Relaxed structures from a DFT study of SiH3N(CH3)2 adsorbed on Si-terminated NbSi2(10-12)

They can include metastable forms and reference structures, such as a clean host or a free molecule. Learned potentials proposed many of the starting structures, and made any amorphous part.

A slab (C2H9NNb27Si61), relaxed in rev-vdW-DF2 with the first 45 atoms held:
100
Lattice="14.3393 0 0 -4.658 10.7008 0 0 0 25" pbc="T T F"
Si 10.837 1.617 6
Si 6.56 2.243 6.037
Si -0.275 5.184 6
Si 9.787 5.81 6.037
Si 2.952 8.751 6
Si -1.325 9.377 6.037
Si 13.782 0.504 6.487
Si 2.67 4.071 6.487
Si 5.897 7.638 6.487
Nb 8.364 0.541 6.881
Si 4.105 1.081 6.863
Nb 11.592 4.108 6.881
Si 7.332 4.648 6.863
Nb 0.479 7.674 6.881
Si 10.559 8.215 6.863
Nb 0.284 2.986 7.313
Nb 3.511 6.553 7.313
Nb 6.738 10.12 7.313
Nb 1.702 0.082 7.744
Nb 4.929 3.648 7.744
Nb 8.156 7.215 7.744
Si 9.119 3.031 7.763
Si -1.993 6.598 7.763
Si 1.234 10.165 7.763
Si 12.238 1.901 8.138
Si 1.126 5.468 8.138
Si 4.353 9.035 8.138
Si 6.803 2.023 8.588
Si 2.526 2.649 8.626
Si 10.03 5.59 8.588
Si 5.753 6.216 8.626
Si -1.082 9.157 8.588
Si 8.981 9.783 8.626
Si 9.748 0.911 9.076
Si -1.364 4.478 9.076
Si 1.863 8.045 9.076
Nb 4.331 0.947 9.47
Si 0.071 1.487 9.451
Nb 7.558 4.514 9.47
Si 3.298 5.054 9.451
Nb 10.785 8.081 9.47
Si 6.525 8.621 9.451
Nb 10.589 3.393 9.901
Nb -0.523 6.96 9.901
Nb 2.704 10.526 9.901
Nb 12.008 0.501 10.319
Si 5.075 3.421 10.32
Nb 0.895 4.053 10.308
Si 8.329 7.001 10.348
Nb 4.121 7.631 10.305
Si -2.801 10.562 10.325
Si 8.216 2.305 10.711
Si 11.448 5.862 10.739
Si 0.343 9.44 10.692
Si 12.837 3.077 11.175
Si 5.946 5.992 11.216
Si 1.732 6.632 11.173
Si 9.159 9.527 11.228
Si 4.948 10.202 11.183
Si 2.732 2.429 11.259
Si 5.702 1.331 11.719
Si 8.93 4.891 11.673
Si -2.162 8.468 11.694
Nb 0.3 1.386 12.032
Nb 3.534 4.945 12.037
Nb 6.747 8.518 12.041
Si 10.465 1.873 12.209
Si -0.619 5.454 12.219
Si 2.596 9.036 12.219
Nb 3.362 0.201 12.419
Nb 6.574 3.782 12.408
Nb 9.825 7.303 12.545
Nb 0.118 8.047 12.831
Nb 7.966 0.877 12.866
Si 1.165 3.815 12.949
Nb 11.175 4.465 12.936
Si 4.382 7.348 12.941
Si 12.259 0.183 12.971
Si -3.693 9.834 13.129
Si 4.191 2.639 13.224
Si 7.36 6.212 13.195
Si 12.758 2.51 13.546
Si 8.87 3.249 13.527
Si 1.727 6.2 13.58
Si -2.045 6.906 13.639
Si 4.887 9.709 13.58
Si 1.045 10.422 13.602
H 9.586 7.541 14.431
H 11.116 4.612 14.83
Si 10.216 6.02 14.842
N -2.572 6.857 15.544
H -3.456 8.79 15.677
H -1.435 5.078 15.826
H 9.332 5.724 16.014
C -2.739 8.163 16.221
C -1.635 6.026 16.341
H -1.771 8.688 16.263
H -0.687 6.57 16.468
H -3.108 7.995 17.246
H -2.075 5.82 17.33

A slab (C2H9NNb27Si61), relaxed in rev-vdW-DF2 with the first 45 atoms held:
100
Lattice="14.3393 0 0 -4.658 10.7008 0 0 0 25" pbc="T T F"
Si 10.837 1.617 6
Si 6.56 2.243 6.037
Si -0.275 5.184 6
Si 9.787 5.81 6.037
Si 2.952 8.751 6
Si -1.325 9.377 6.037
Si 13.782 0.504 6.487
Si 2.67 4.071 6.487
Si 5.897 7.638 6.487
Nb 8.364 0.541 6.881
Si 4.105 1.081 6.863
Nb 11.592 4.108 6.881
Si 7.332 4.648 6.863
Nb 0.479 7.674 6.881
Si 10.559 8.215 6.863
Nb 0.284 2.986 7.313
Nb 3.511 6.553 7.313
Nb 6.738 10.12 7.313
Nb 1.702 0.082 7.744
Nb 4.929 3.648 7.744
Nb 8.156 7.215 7.744
Si 9.119 3.031 7.763
Si -1.993 6.598 7.763
Si 1.234 10.165 7.763
Si 12.238 1.901 8.138
Si 1.126 5.468 8.138
Si 4.353 9.035 8.138
Si 6.803 2.023 8.588
Si 2.526 2.649 8.626
Si 10.03 5.59 8.588
Si 5.753 6.216 8.626
Si -1.082 9.157 8.588
Si 8.981 9.783 8.626
Si 9.748 0.911 9.076
Si -1.364 4.478 9.076
Si 1.863 8.045 9.076
Nb 4.331 0.947 9.47
Si 0.071 1.487 9.451
Nb 7.558 4.514 9.47
Si 3.298 5.054 9.451
Nb 10.785 8.081 9.47
Si 6.525 8.621 9.451
Nb 10.589 3.393 9.901
Nb -0.523 6.96 9.901
Nb 2.704 10.526 9.901
Nb 12.003 0.493 10.311
Si 5.106 3.434 10.315
Nb 0.889 4.066 10.299
Si 8.302 6.988 10.312
Nb 4.117 7.627 10.312
Si -2.8 10.569 10.332
Si 8.22 2.309 10.71
Si 11.442 5.868 10.698
Si 0.339 9.423 10.75
Si 2.715 2.437 11.198
Si 12.835 3.054 11.168
Si 1.72 6.636 11.165
Si 9.162 9.57 11.234
Si 4.956 10.195 11.169
Si 5.952 6 11.267
Si 5.719 1.309 11.724
Si 8.923 4.889 11.711
Si -2.173 8.48 11.678
Nb 0.309 1.384 12.027
Nb 3.514 4.966 12.042
Nb 6.768 8.509 12.046
Si 10.465 1.88 12.203
Si -0.603 5.415 12.196
Si 2.583 9.022 12.185
Nb 6.593 3.768 12.417
Nb 9.799 7.344 12.371
Nb 3.367 0.254 12.457
Nb 11.178 4.407 12.841
Nb 7.977 0.886 12.862
Si 1.178 3.767 12.936
Si 12.292 0.203 12.957
Si 4.377 7.376 12.952
Nb 0.038 8.022 12.961
Si 4.226 2.735 13.106
Si 7.44 6.203 13.217
Si -3.659 9.813 13.273
Si -2.241 6.716 13.429
Si 12.783 2.569 13.567
Si 8.92 3.283 13.593
Si 1.717 6.203 13.567
Si 4.941 9.742 13.567
Si 1.148 10.395 13.635
H 3.447 1.559 13.972
Si -1.295 9.837 14.749
H -0.783 8.329 14.817
N -3.181 9.713 15.208
H 1.45 1.146 15.274
H 10.928 7.63 15.581
C 1.109 0.292 15.877
H 0.014 0.348 15.978
C -3.664 8.592 16.045
H -0.778 10.322 16.07
H 9.58 8.648 16.151
H 1.573 0.339 16.875
H -3.199 8.649 17.042

A slab (C2H9NNb27Si61), relaxed in rev-vdW-DF2 with the first 45 atoms held:
100
Lattice="14.3393 0 0 -4.658 10.7008 0 0 0 25" pbc="T T F"
Si 10.837 1.617 6
Si 6.56 2.243 6.037
Si -0.275 5.184 6
Si 9.787 5.81 6.037
Si 2.952 8.751 6
Si -1.325 9.377 6.037
Si 13.782 0.504 6.487
Si 2.67 4.071 6.487
Si 5.897 7.638 6.487
Nb 8.364 0.541 6.881
Si 4.105 1.081 6.863
Nb 11.592 4.108 6.881
Si 7.332 4.648 6.863
Nb 0.479 7.674 6.881
Si 10.559 8.215 6.863
Nb 0.284 2.986 7.313
Nb 3.511 6.553 7.313
Nb 6.738 10.12 7.313
Nb 1.702 0.082 7.744
Nb 4.929 3.648 7.744
Nb 8.156 7.215 7.744
Si 9.119 3.031 7.763
Si -1.993 6.598 7.763
Si 1.234 10.165 7.763
Si 12.238 1.901 8.138
Si 1.126 5.468 8.138
Si 4.353 9.035 8.138
Si 6.803 2.023 8.588
Si 2.526 2.649 8.626
Si 10.03 5.59 8.588
Si 5.753 6.216 8.626
Si -1.082 9.157 8.588
Si 8.981 9.783 8.626
Si 9.748 0.911 9.076
Si -1.364 4.478 9.076
Si 1.863 8.045 9.076
Nb 4.331 0.947 9.47
Si 0.071 1.487 9.451
Nb 7.558 4.514 9.47
Si 3.298 5.054 9.451
Nb 10.785 8.081 9.47
Si 6.525 8.621 9.451
Nb 10.589 3.393 9.901
Nb -0.523 6.96 9.901
Nb 2.704 10.526 9.901
Nb 12.002 0.493 10.309
Si 5.088 3.428 10.322
Nb 0.895 4.075 10.328
Si 8.303 6.986 10.32
Nb 4.119 7.623 10.303
Si -2.807 10.568 10.316
Si 8.218 2.304 10.715
Si 11.44 5.86 10.705
Si 0.335 9.44 10.712
Si 2.73 2.433 11.242
Si 12.835 3.06 11.184
Si 1.744 6.663 11.16
Si 9.179 9.568 11.239
Si 4.951 10.192 11.169
Si 5.955 5.997 11.26
Si 5.71 1.339 11.688
Si 8.931 4.896 11.72
Si -2.175 8.485 11.692
Nb 0.304 1.369 12.04
Nb 3.53 4.948 12.033
Nb 6.762 8.511 12.043
Si 10.455 1.893 12.211
Si -0.655 5.437 12.206
Si 2.56 9.046 12.162
Nb 3.349 0.214 12.393
Nb 6.583 3.77 12.409
Nb 9.797 7.356 12.407
Si 12.266 0.205 12.947
Nb 7.949 0.872 12.87
Si 1.174 3.718 12.941
Nb 11.195 4.426 12.867
Si 4.368 7.379 12.919
Nb 0.101 8.031 12.914
Si 4.201 2.635 13.207
Si 7.42 6.199 13.218
Si -3.713 9.775 13.211
Si -2.272 6.807 13.504
Si 12.761 2.543 13.579
Si 8.909 3.286 13.604
Si 1.649 5.995 13.575
Si 4.971 9.777 13.568
Si 1 10.467 13.622
H -1.174 7.632 14.403
Si 1.376 8.033 15.237
N 1.799 6.154 15.482
H 2.74 8.613 15.457
H 3.904 6.357 15.628
H -0.268 5.657 15.663
H 3.277 4.734 16.039
H 0.862 4.338 16.077
C 0.69 5.423 16.149
C 3.089 5.817 16.124
H 0.589 8.275 16.497
H 0.638 5.723 17.207
H 3.054 6.101 17.188
